Relaxed surfaces of C3Ti4Ag9 (P-3m1)

Miller indices refer to the conventional cell with roughly a = 3.0 Å, c = 30.3 Å. A slab's termination, or an adsorbate's site, needn't be the most stable one. Unless it was free, the lattice is the bulk crystal's, which may come from another functional.

A (0001) slab (9 Ag, 3 C and 4 Ti atoms), relaxed in r2SCAN with the first 12 atoms held:
16
Lattice="3.0268 0 0 -1.5134 2.6213 0 0 0 42.6502" pbc="T T F"
Ag 0 0 11.912
Ag 1.513 0.874 14.197
Ag 0 0 16.475
Ag 0 1.748 18.755
Ag 1.513 0.874 21.07
Ti 0 0 23.396
C 0 1.748 24.459
Ti 1.513 0.874 25.821
C 0 0 27.028
Ti 0 1.748 28.234
C 1.513 0.874 29.596
Ti 0 0 30.659
Ag 0 0 7.388
Ag 0 1.748 9.644
Ag 0 1.748 32.965
Ag 1.513 0.874 35.246
